Relaxed structures from a DFT study of these cases:
- Sn on Ga's site near the interface of amorphous Al2O3 on amorphous InGa3Zn2O8
- Sn on Ga's site with added H near the interface of amorphous Al2O3 on amorphous InGa3Zn2O8

They can include metastable forms and reference structures, such as a clean host or a free molecule. Learned potentials proposed many of the starting structures, and made any amorphous part.

A periodic cell (Al52Ga29In10O158SnZn20, net moment 1 μB), relaxed in r2SCAN:
270
Lattice="11 0 0 0 11 0 0 0 25.3497" pbc="T T T"
Ga 8.356 3.911 0.225
O 7.867 9.383 0.208
O 0.277 9.905 0.272
In 2.498 3.905 0.445
Zn 7.581 0.339 0.717
Zn 3.594 0.676 0.681
O 5.591 7.193 0.699
Ga 9.581 9.091 0.922
Ga 5.529 5.232 0.955
Ga 3.434 7.348 0.995
O 8.95 5.47 1.134
O 5.78 3.192 1.201
O 3.674 5.474 1.151
In 10.985 6.19 1.25
O 1.511 7.731 1.185
O 8.97 2.821 1.598
O 2.983 2.285 1.668
Zn 10.914 2.857 1.702
O 3.292 10.087 1.706
O 0.353 0.977 1.765
Zn 1.435 9.717 1.897
O 8.984 10.558 2.12
O 6.269 0.348 2.166
O 0.799 4.451 2.299
O 9.864 7.798 2.318
Ga 6.034 2.091 2.611
Zn 8.298 6.403 2.747
O 6.009 5.509 2.783
O 3.933 7.817 2.77
O 7.253 8.005 3.06
Ga 10.278 0.371 3.173
Zn 8.698 3.666 3.275
Ga 5.625 7.285 3.321
Ga 3.853 9.849 3.43
Ga 2.821 2.002 3.451
In 7.289 10.016 3.463
O 0.38 9.828 3.599
O 0.951 6.71 3.833
O 7.278 2.45 3.929
O 4.644 2.533 3.853
Zn 4.78 4.57 3.894
Ga 10.714 8.065 3.95
O 2.865 0.329 4.11
Ga 1.271 4.805 4.056
O 10.007 1.885 4.259
O 8.729 5.247 4.28
Zn 2.794 7.129 4.304
O 5.421 9.762 4.38
O 1.752 2.944 4.566
O 3.11 5.21 4.655
O 8.695 10.689 4.897
O 2.961 8.897 5.029
O 5.184 7.213 5.149
Zn 1.614 10.327 5.124
Ga 8.317 1.53 5.203
Ga 5.487 2.442 5.553
O 5.905 4.252 5.605
O 10.072 8.004 5.64
Zn 10.706 2.923 5.85
O 0.529 4.713 5.803
Ga 4.636 8.846 5.957
O 6.659 1.133 6.09
In 7.825 4.997 6.184
Zn 4.827 5.849 6.396
O 8.754 2.883 6.49
In 2.453 3.871 6.509
Zn 10.778 6.335 6.59
O 4.037 2.413 6.717
In 9.144 9.575 6.679
O 0.611 10.288 6.719
O 4.554 10.435 6.989
O 7.108 9.155 7.183
O 0.962 2.483 7.425
Ga 6.336 10.808 7.373
O 9.206 5.758 7.469
O 1.344 7.037 7.53
O 6.349 5.988 7.632
Zn 1.544 0.634 7.707
O 3.67 5.075 7.734
O 4.25 8.028 7.758
Ga 0.884 8.746 7.804
O 8.85 0.265 8.044
Ga 4.436 1.899 8.43
In 8.04 2.226 8.474
O 10.132 8.886 8.495
O 6.127 1.163 8.688
Zn 2.938 6.701 8.681
In 6.219 7.814 8.737
Ga 3.886 9.759 8.664
O 3.14 0.705 8.874
Ga 5.474 4.808 8.925
O 2.081 9.423 8.981
O 7.159 4.006 9.139
Ga 0.39 2.729 9.201
Zn 8.864 5.092 9.208
O 9.673 3.216 9.538
O 5.506 9.683 9.633
O 0.269 0.867 9.691
O 4.511 3.272 9.651
Ga 9.611 10.919 9.739
O 1.623 3.952 9.838
O 4.888 6.285 9.926
Ga 9.551 7.911 9.942
O 7.81 7.363 9.994
Zn 1.904 10.989 10.337
O 10.133 6.228 10.351
Zn 6.302 0.248 10.545
O 8.223 0.983 10.549
Ga 3.096 3.316 10.812
O 2.308 6.874 10.764
O 9.875 9.491 10.991
In 0.789 5.383 11.212
O 3.033 9.829 11.36
O 2.446 1.732 11.508
Zn 7.794 6.185 11.56
In 9.15 2.569 11.659
Ga 4.266 6.371 11.671
Ga 2.248 8.338 11.972
O 5.333 1.044 12.061
O 10.987 3.513 12.08
O 8.2 4.434 12.148
O 3.511 4.639 12.053
O 6.045 6.816 12.326
Zn 3.651 0.247 12.514
O 10.276 1.017 12.821
Ga 1.043 1.56 12.763
Ga 9.952 9.192 12.831
O 8.623 7.826 12.882
O 3.555 7.506 13.041
O 0.675 8.355 13.046
O 0.636 5.655 13.316
Ga 6.19 1.875 13.416
O 1.946 0.071 13.502
Sn 6.788 8.209 13.519
O 8.035 2.112 13.649
O 5.995 3.686 13.718
Al 0.129 4.062 13.839
Zn 4.114 4.149 13.775
Al 7.825 4.104 13.839
O 6.576 10.126 13.807
O 1.347 2.787 14.052
Al 0.693 7.068 14.307
O 9.68 10.017 14.453
Ga 9.441 0.947 14.589
O 9.519 4.056 14.616
O 7.478 5.664 14.774
Al 3.716 7.503 14.871
O 5.519 1.383 15.142
O 4.197 5.705 15.053
O 5.73 7.613 15.135
O 3.378 9.313 15.122
Al 2.019 10.49 15.133
O 2.081 6.809 15.304
O 10.332 7.294 15.375
Al 6.48 10.893 15.387
O 3.303 3.435 15.523
Al 5.866 5.769 15.668
Al 8.78 6.487 15.748
Al 1.492 2.508 15.822
O 10.552 1.913 15.887
O 0.828 4.295 15.9
Al 2.531 5.126 15.873
O 8.087 0.368 15.952
O 8.232 8.224 16.029
Al 9.959 9.015 15.974
O 0.694 9.676 16.035
O 2.325 0.957 16.057
Al 4.803 2.709 16.184
Al 9.855 3.576 16.392
O 5.851 4.126 16.513
O 5.756 9.8 16.532
Al 6.604 8.218 16.791
Al 4.085 9.374 16.764
O 9.016 5.186 16.945
O 8.151 2.873 16.976
O 4.085 7.655 17.027
O 6.718 6.385 17.198
Al 7.368 4.407 17.404
Al 8.04 1.218 17.511
O 2.648 5.305 17.618
O 4.378 1.956 17.679
O 2.942 10.213 17.676
O 1.62 2.579 17.778
Al 1.194 9.645 17.766
Al 2.753 1.041 17.929
O 10.235 9.135 18.078
O 10.397 3.486 18.207
Al 2.914 6.981 18.159
O 1.46 7.977 18.228
O 6.604 0.616 18.339
Al 1.268 4.347 18.349
O 9.445 0.841 18.505
Al 0.004 1.823 18.548
O 6.94 8.547 18.495
O 0.965 0.228 18.584
O 0.199 5.747 18.576
Al 9.551 5.072 18.968
Al 7.329 6.836 18.965
Al 10.83 7.448 18.958
O 7.594 4.795 19.11
O 9.076 6.88 19.086
Al 5.208 1.562 19.228
Al 9.543 10.267 19.349
Al 6.455 10.066 19.43
O 4.788 9.362 19.632
O 3.464 0.95 19.685
O 3.526 6.81 19.783
O 6.049 2.912 20.134
O 1.955 4.261 20.076
O 6.025 6.443 20.1
O 8.055 10.12 20.237
O 0.555 1.913 20.257
Al 1.075 0.164 20.481
Al 6.21 4.701 20.547
O 5.784 0.465 20.631
Al 4.978 7.844 20.634
O 2.18 9.747 20.586
O 9.874 4.712 20.683
O 0.271 7.5 20.676
Al 3.855 10.474 20.683
Al 3.017 5.504 20.832
O 10.534 10.325 20.771
Al 1.387 3.043 21.259
O 4.441 4.598 21.385
Al 6.654 1.813 21.496
Al 1.809 8.163 21.539
Al 0.128 5.836 21.556
O 6.343 8.624 21.556
O 1.885 6.265 21.943
O 3.676 8.224 21.882
Al 7.701 9.594 21.899
O 8.334 2.358 21.965
O 7.264 4.889 22.035
Al 8.948 4.222 22.148
O 1.094 0.416 22.274
O 2.764 2.458 22.261
O 0.497 3.998 22.405
O 3.993 10.938 22.485
Al 10.711 10.191 22.598
Al 4.203 3.404 22.677
O 9.183 9.067 22.721
O 7.184 0.126 22.842
O 5.698 2.472 22.845
O 9.849 6.042 22.772
O 0.9 8.841 23.036
Al 2.564 0.833 23.054
Al 6.645 5.778 23.448
O 5.072 6.398 23.389
Al 8.534 1.391 23.468
Al 4.284 7.918 23.484
Al 5.455 10.818 23.528
Al 9.316 7.484 23.557
O 10.025 0.49 23.874
O 9.315 3.756 23.936
O 7.642 7.128 24.037
Al 0.081 3.973 24.083
O 5.465 9.15 24.125
O 4.094 3.504 24.433
O 2.955 8.025 24.63
O 2.148 0.56 24.704
Al 5.749 2.606 24.773
O 6.686 4.591 24.824
Al 1.127 8.398 24.783
O 5.157 0.878 24.896
O 7.573 1.927 24.865
O 0.963 5.179 24.993
O 10.34 7.711 24.987
O 0.551 2.601 25.09
Al 6.648 8.212 25.072
Al 0.442 0.759 25.243

A periodic cell (Al52Ga29In10O158SnZn20, net moment 1 μB), relaxed in r2SCAN:
270
Lattice="11 0 0 0 11 0 0 0 25.3497" pbc="T T T"
Ga 8.355 3.913 0.223
O 7.864 9.386 0.203
O 0.275 9.905 0.266
In 2.498 3.906 0.441
Zn 7.575 0.343 0.719
Zn 3.593 0.677 0.681
O 5.588 7.192 0.691
Ga 9.578 9.094 0.916
Ga 5.528 5.234 0.958
Ga 3.432 7.348 0.995
O 3.672 5.473 1.149
O 8.945 5.472 1.133
O 5.778 3.197 1.2
In 10.982 6.191 1.249
O 1.509 7.731 1.183
O 8.97 2.824 1.595
O 2.982 2.286 1.668
Zn 10.914 2.857 1.698
O 3.29 10.085 1.702
O 0.35 0.977 1.759
Zn 1.431 9.719 1.893
O 8.978 10.56 2.117
O 6.266 0.358 2.171
O 0.795 4.452 2.299
O 9.857 7.802 2.31
Ga 6.03 2.102 2.616
Zn 8.291 6.41 2.743
O 6.002 5.515 2.787
O 3.928 7.815 2.772
O 7.245 8.009 3.058
Ga 10.272 0.375 3.167
Zn 8.701 3.675 3.27
Ga 5.619 7.29 3.332
Ga 3.848 9.851 3.428
Ga 2.818 2.011 3.452
In 7.282 10.02 3.463
O 0.374 9.832 3.592
O 0.937 6.712 3.831
O 4.639 2.547 3.857
O 7.274 2.47 3.929
Zn 4.771 4.585 3.904
Ga 10.704 8.072 3.943
O 2.863 0.335 4.104
Ga 1.261 4.806 4.058
O 10.002 1.891 4.252
O 8.725 5.256 4.279
Zn 2.778 7.134 4.306
O 5.414 9.758 4.38
O 1.747 2.948 4.569
O 3.097 5.218 4.664
O 8.684 10.701 4.894
O 2.95 8.903 5.025
Zn 1.607 10.34 5.116
Ga 8.309 1.542 5.197
O 5.177 7.216 5.159
Ga 5.477 2.459 5.56
O 5.894 4.27 5.615
O 10.046 8.011 5.626
Zn 10.708 2.916 5.847
O 0.516 4.713 5.803
Ga 4.62 8.847 5.96
O 6.648 1.145 6.084
In 7.817 5.005 6.181
Zn 4.812 5.866 6.42
O 8.75 2.889 6.487
In 2.444 3.888 6.518
Zn 10.76 6.344 6.572
O 4.031 2.432 6.726
In 9.132 9.586 6.675
O 0.593 10.301 6.702
O 4.531 10.442 6.98
O 7.093 9.173 7.179
O 0.961 2.482 7.423
Ga 6.31 10.819 7.361
O 9.192 5.774 7.469
O 1.341 7.047 7.483
Zn 1.545 0.627 7.708
O 6.338 6.004 7.653
O 3.655 5.094 7.757
O 4.232 8.032 7.768
Ga 0.876 8.749 7.775
O 8.865 0.271 8.049
Ga 4.431 1.916 8.44
In 8.035 2.223 8.466
O 10.128 8.868 8.469
O 6.121 1.17 8.682
Zn 2.891 6.708 8.706
In 6.206 7.836 8.744
Ga 3.87 9.771 8.661
O 3.138 0.722 8.88
Ga 5.464 4.826 8.939
O 2.058 9.46 8.946
O 7.146 4.002 9.13
Ga 0.388 2.732 9.197
Zn 8.84 5.072 9.189
O 9.669 3.216 9.534
O 5.487 9.7 9.626
O 0.268 0.88 9.705
O 4.508 3.288 9.66
Ga 9.613 10.935 9.746
O 1.609 3.963 9.842
Ga 9.533 7.929 9.923
O 4.887 6.302 9.964
O 7.779 7.457 10.03
Zn 1.899 10.996 10.339
O 10.022 6.221 10.398
Zn 6.301 0.245 10.54
O 8.218 0.983 10.553
O 2.144 6.896 10.671
Ga 3.088 3.345 10.816
O 9.91 9.5 10.978
In 0.729 5.39 11.199
O 3.018 9.815 11.342
O 2.458 1.749 11.509
Zn 7.923 6.216 11.569
In 9.15 2.564 11.659
Ga 4.436 6.335 11.743
Ga 2.251 8.291 11.907
O 5.341 1.024 12.069
O 10.985 3.51 12.083
O 8.206 4.424 12.149
O 3.553 4.656 12.057
O 6.156 6.797 12.387
Zn 3.653 0.229 12.496
O 10.287 1.01 12.818
Ga 1.052 1.569 12.757
Ga 10.008 9.215 12.818
O 8.707 7.819 12.889
O 3.58 7.479 12.98
O 0.712 8.364 13.052
O 0.607 5.665 13.311
Ga 6.199 1.864 13.416
O 1.954 0.079 13.492
Sn 6.897 8.191 13.592
O 8.042 2.103 13.653
O 5.999 3.676 13.721
Al 0.13 4.065 13.842
Zn 4.105 4.111 13.78
Al 7.828 4.099 13.836
O 6.613 10.108 13.817
O 1.355 2.796 14.049
Al 0.692 7.074 14.305
O 9.691 10.016 14.449
Ga 9.45 0.943 14.586
O 9.521 4.053 14.621
O 7.487 5.663 14.776
Al 3.73 7.494 14.817
O 4.205 5.695 15.035
O 5.532 1.372 15.144
O 5.722 7.603 15.131
O 3.383 9.295 15.1
Al 2.027 10.484 15.117
O 2.099 6.807 15.275
O 10.342 7.293 15.398
Al 6.496 10.885 15.389
O 3.312 3.427 15.525
Al 5.868 5.76 15.664
Al 1.5 2.505 15.818
Al 8.791 6.475 15.755
O 10.561 1.91 15.883
O 0.839 4.296 15.899
Al 2.541 5.128 15.866
O 8.103 0.358 15.958
O 2.332 0.951 16.047
O 8.207 8.216 15.98
Al 9.964 9.018 15.973
O 0.704 9.672 16.024
Al 4.814 2.698 16.183
Al 9.857 3.566 16.394
O 5.856 4.121 16.511
O 5.758 9.794 16.526
Al 4.087 9.361 16.744
Al 6.584 8.204 16.792
O 8.153 2.866 16.977
O 9.021 5.176 16.95
O 4.112 7.652 17.045
O 6.726 6.376 17.196
Al 7.37 4.401 17.406
Al 8.046 1.212 17.513
O 2.656 5.308 17.611
O 4.385 1.949 17.677
O 2.951 10.205 17.661
O 1.628 2.573 17.772
Al 1.204 9.641 17.753
Al 2.761 1.032 17.92
O 10.23 9.13 18.056
O 10.404 3.479 18.203
Al 2.927 6.981 18.161
O 1.466 7.973 18.218
O 6.609 0.609 18.336
Al 1.277 4.343 18.341
O 9.453 0.836 18.504
Al 0.013 1.816 18.543
O 6.952 8.542 18.486
O 0.972 0.22 18.575
O 0.205 5.741 18.569
Al 10.838 7.44 18.949
Al 9.557 5.065 18.964
Al 7.335 6.831 18.965
O 7.598 4.791 19.111
O 9.083 6.876 19.077
Al 5.213 1.555 19.226
Al 9.546 10.259 19.342
Al 6.46 10.06 19.425
O 4.796 9.354 19.633
O 3.469 0.94 19.678
O 3.526 6.807 19.788
O 6.052 2.908 20.131
O 1.958 4.258 20.071
O 6.027 6.439 20.095
O 8.06 10.114 20.232
O 0.563 1.906 20.251
Al 1.082 0.157 20.474
Al 6.212 4.697 20.546
O 5.789 0.46 20.628
Al 4.983 7.838 20.637
O 2.185 9.741 20.58
O 9.877 4.709 20.679
O 0.277 7.495 20.667
Al 3.86 10.467 20.681
Al 3.018 5.499 20.832
O 10.541 10.316 20.762
Al 1.388 3.039 21.254
O 4.443 4.593 21.382
Al 6.656 1.809 21.495
Al 1.813 8.159 21.535
Al 0.131 5.833 21.552
O 6.351 8.616 21.555
O 1.887 6.261 21.942
O 3.679 8.225 21.882
Al 7.703 9.592 21.896
O 8.335 2.356 21.963
O 7.265 4.888 22.033
Al 8.95 4.221 22.145
O 1.097 0.409 22.267
O 2.765 2.454 22.256
O 0.499 3.995 22.402
O 3.996 10.937 22.483
Al 10.714 10.187 22.592
Al 4.204 3.399 22.673
O 9.186 9.066 22.717
O 7.185 0.125 22.839
O 5.699 2.469 22.843
O 9.85 6.042 22.766
Al 2.565 0.829 23.05
O 0.902 8.836 23.031
Al 6.645 5.777 23.446
O 5.072 6.396 23.379
Al 8.535 1.39 23.466
Al 4.284 7.916 23.484
Al 5.456 10.818 23.528
Al 9.317 7.482 23.554
O 10.027 0.49 23.867
O 9.316 3.758 23.933
O 7.643 7.127 24.035
Al 0.082 3.972 24.079
O 5.464 9.15 24.122
O 4.093 3.502 24.429
O 2.954 8.023 24.629
O 2.149 0.559 24.7
Al 5.749 2.607 24.772
O 6.685 4.591 24.822
Al 1.126 8.396 24.78
O 5.159 0.878 24.897
O 7.573 1.928 24.863
O 0.961 5.18 24.992
O 10.339 7.71 24.983
O 0.552 2.601 25.086
Al 6.648 8.212 25.069
Al 0.442 0.758 25.238

A periodic cell (Al52Ga29In10O158SnZn20, charge +1), relaxed in r2SCAN:
270
Lattice="11 0 0 0 11 0 0 0 25.3497" pbc="T T T"
Ga 8.356 3.889 0.221
O 7.853 9.37 0.23
O 0.274 9.898 0.28
In 2.506 3.897 0.431
Zn 7.53 0.315 0.708
Zn 3.588 0.685 0.679
O 5.624 7.19 0.769
Ga 9.576 9.085 0.924
Ga 5.537 5.219 0.956
Ga 3.42 7.33 0.998
O 5.784 3.182 1.205
O 8.938 5.45 1.162
O 3.681 5.464 1.157
In 10.967 6.183 1.236
O 1.502 7.718 1.194
O 8.973 2.815 1.613
O 0.363 0.985 1.746
O 2.984 2.294 1.687
Zn 10.922 2.866 1.685
O 3.29 10.119 1.743
Zn 1.445 9.694 1.887
O 8.983 10.544 2.142
O 6.276 0.359 2.207
O 0.769 4.465 2.332
O 9.867 7.793 2.333
Ga 6.044 2.107 2.629
O 6.019 5.489 2.795
Zn 8.303 6.414 2.76
O 3.92 7.821 2.772
Ga 10.301 0.374 3.135
O 7.262 7.998 3.121
Zn 8.681 3.714 3.248
Ga 5.621 7.278 3.27
Ga 2.832 2.015 3.468
Ga 3.863 9.876 3.457
In 7.298 10.012 3.48
O 0.387 9.831 3.599
O 4.655 2.565 3.88
Zn 4.79 4.606 3.936
O 0.953 6.723 3.897
O 7.285 2.483 3.956
Ga 10.714 8.075 3.962
Ga 1.262 4.818 4.076
O 2.884 0.354 4.162
O 10.038 1.838 4.271
O 8.749 5.258 4.306
Zn 2.808 7.131 4.316
O 5.428 9.777 4.415
O 1.754 2.946 4.593
O 3.106 5.205 4.687
O 2.962 8.904 5.04
O 8.651 10.681 4.957
O 5.165 7.203 5.127
Zn 1.604 10.321 5.113
Ga 8.348 1.539 5.191
Ga 5.516 2.484 5.564
O 5.927 4.293 5.663
O 10.095 8.045 5.672
Zn 10.774 2.894 5.819
O 0.55 4.71 5.839
Ga 4.63 8.823 5.957
O 6.688 1.188 6.123
In 7.864 4.988 6.211
O 8.813 2.882 6.481
In 2.501 3.908 6.51
Zn 4.881 5.921 6.47
Zn 10.793 6.348 6.582
O 4.072 2.43 6.749
In 9.168 9.592 6.725
O 0.66 10.318 6.748
O 4.55 10.424 6.987
O 7.151 9.193 7.279
Ga 6.324 10.816 7.317
O 1.028 2.48 7.432
O 9.226 5.786 7.49
O 1.358 7.068 7.494
Zn 1.69 0.655 7.639
O 6.402 6.046 7.706
O 3.705 5.102 7.779
O 4.3 8.005 7.777
Ga 0.899 8.764 7.818
O 9 0.299 8.043
In 8.085 2.186 8.435
Ga 4.495 1.906 8.456
O 10.174 8.926 8.593
O 6.165 1.12 8.69
Zn 2.914 6.714 8.707
Ga 3.929 9.729 8.658
O 3.188 0.722 8.901
Ga 5.51 4.827 8.95
In 6.293 7.833 8.86
O 7.187 3.971 9.037
O 2.13 9.433 8.965
Ga 0.422 2.709 9.186
Zn 8.873 5.069 9.203
O 9.706 3.211 9.523
O 4.564 3.278 9.671
O 5.475 9.652 9.702
Ga 9.706 10.893 9.745
O 0.319 0.907 9.78
O 1.64 3.9 9.906
O 4.979 6.283 10.015
Ga 9.643 7.989 10.113
O 7.864 7.623 10.226
Zn 1.914 10.955 10.298
O 10.024 6.206 10.442
Zn 6.394 0.169 10.526
O 8.265 0.937 10.514
O 2.087 6.895 10.583
Ga 3.164 3.334 10.845
O 10.098 9.58 11.101
In 0.757 5.364 11.193
O 2.956 9.809 11.4
O 2.555 1.73 11.595
In 9.106 2.553 11.619
Zn 8.031 6.219 11.711
Ga 4.611 6.299 11.82
Ga 2.312 8.194 11.881
O 5.429 0.946 12.041
O 10.957 3.444 12.129
O 8.091 4.325 12.086
O 3.591 4.667 12.052
Zn 3.73 0.199 12.354
O 6.252 6.86 12.436
O 10.258 0.946 12.72
Ga 0.998 1.697 12.673
O 3.629 7.43 12.946
Ga 10.774 10.004 12.865
O 0.804 8.379 13.008
O 0.645 5.673 13.258
Ga 6.198 1.774 13.441
O 8.736 7.092 13.421
O 1.476 10.946 13.434
O 5.902 3.561 13.64
O 8.054 2.112 13.682
Zn 4.039 4.058 13.798
Al 7.692 4.05 13.793
Sn 7.084 8.123 13.785
O 6.671 10.042 13.839
Al 0.165 4.109 13.901
O 1.423 2.821 14
Al 0.684 7.112 14.249
O 9.704 10.039 14.399
Ga 9.366 0.933 14.631
O 9.482 4.335 14.559
Al 3.731 7.491 14.797
O 7.283 5.434 14.872
O 4.15 5.66 15.013
O 3.355 9.336 15.016
O 5.679 7.568 15.147
Al 1.939 10.454 15.081
O 5.513 1.317 15.15
Al 8.927 6.217 15.224
O 2.088 6.824 15.215
O 10.404 7.258 15.423
Al 6.483 10.827 15.409
O 3.274 3.408 15.554
O 10.496 2.028 15.717
Al 1.508 2.523 15.779
O 0.805 4.32 15.782
Al 2.506 5.157 15.84
Al 5.755 5.745 15.753
O 8.145 8.216 15.821
Al 9.914 8.937 15.892
O 8.076 0.351 15.977
O 2.273 0.935 15.957
O 0.651 9.637 16.007
Al 4.781 2.671 16.2
Al 9.805 3.636 16.377
O 5.726 9.754 16.538
O 5.761 4.093 16.59
Al 4.04 9.356 16.689
Al 6.605 8.166 16.775
O 8.127 2.899 16.907
O 8.999 5.24 16.861
O 3.997 7.644 16.967
Al 7.361 4.479 17.324
O 6.614 6.371 17.254
Al 8.015 1.26 17.509
O 2.589 5.308 17.584
O 2.896 10.191 17.609
O 4.327 1.883 17.663
O 1.583 2.568 17.72
Al 1.136 9.622 17.736
Al 2.709 1 17.901
Al 2.874 6.981 18.145
O 10.201 9.129 18.073
O 10.38 3.488 18.166
O 1.422 7.969 18.23
O 6.586 0.631 18.323
Al 1.259 4.34 18.371
O 9.431 0.859 18.484
O 6.979 8.553 18.461
O 0.949 0.224 18.553
Al 10.987 1.829 18.555
O 0.187 5.729 18.613
Al 9.521 5.072 18.96
Al 7.321 6.828 18.951
Al 10.795 7.442 18.954
O 7.596 4.774 19.07
O 9.06 6.868 19.115
Al 5.17 1.553 19.222
Al 9.521 10.27 19.332
Al 6.449 10.066 19.383
O 4.796 9.343 19.623
O 3.419 0.922 19.678
O 3.526 6.79 19.753
O 6.021 2.901 20.131
O 1.982 4.227 20.063
O 6.034 6.437 20.106
O 0.563 1.91 20.241
O 8.032 10.127 20.229
Al 1.086 0.153 20.46
Al 6.217 4.69 20.523
O 5.753 0.455 20.616
Al 4.978 7.829 20.626
O 2.181 9.727 20.582
O 9.859 4.687 20.677
O 0.247 7.505 20.676
O 10.527 10.335 20.749
Al 3.859 10.459 20.675
Al 3.02 5.495 20.818
Al 1.397 3.027 21.258
O 4.445 4.608 21.4
Al 6.635 1.8 21.486
Al 0.108 5.832 21.531
Al 1.796 8.146 21.526
O 6.326 8.599 21.586
O 1.868 6.248 21.913
O 3.67 8.18 21.878
Al 7.686 9.579 21.886
O 8.319 2.339 21.964
O 7.256 4.873 22.03
Al 8.937 4.197 22.141
O 1.095 0.407 22.259
O 2.773 2.443 22.261
O 0.501 3.982 22.396
O 3.992 10.911 22.489
Al 10.707 10.183 22.574
Al 4.207 3.398 22.675
O 9.176 9.062 22.708
O 7.172 0.107 22.841
O 5.694 2.454 22.85
O 9.853 6.031 22.773
Al 2.564 0.815 23.043
O 0.894 8.832 23.033
Al 6.647 5.765 23.446
Al 8.522 1.363 23.46
O 5.071 6.387 23.47
Al 9.315 7.477 23.544
Al 4.278 7.907 23.483
Al 5.45 10.795 23.534
O 10.026 0.479 23.867
O 9.315 3.752 23.936
O 7.646 7.113 24.042
Al 0.081 3.973 24.069
O 5.452 9.133 24.148
O 4.098 3.486 24.437
O 2.95 8.021 24.641
O 2.15 0.552 24.699
Al 5.754 2.591 24.771
O 6.691 4.576 24.828
Al 1.119 8.393 24.778
O 5.173 0.856 24.914
O 7.579 1.913 24.87
O 0.963 5.171 25.001
O 10.328 7.705 24.991
O 0.557 2.602 25.084
Al 6.644 8.189 25.075
Al 0.44 0.754 25.224
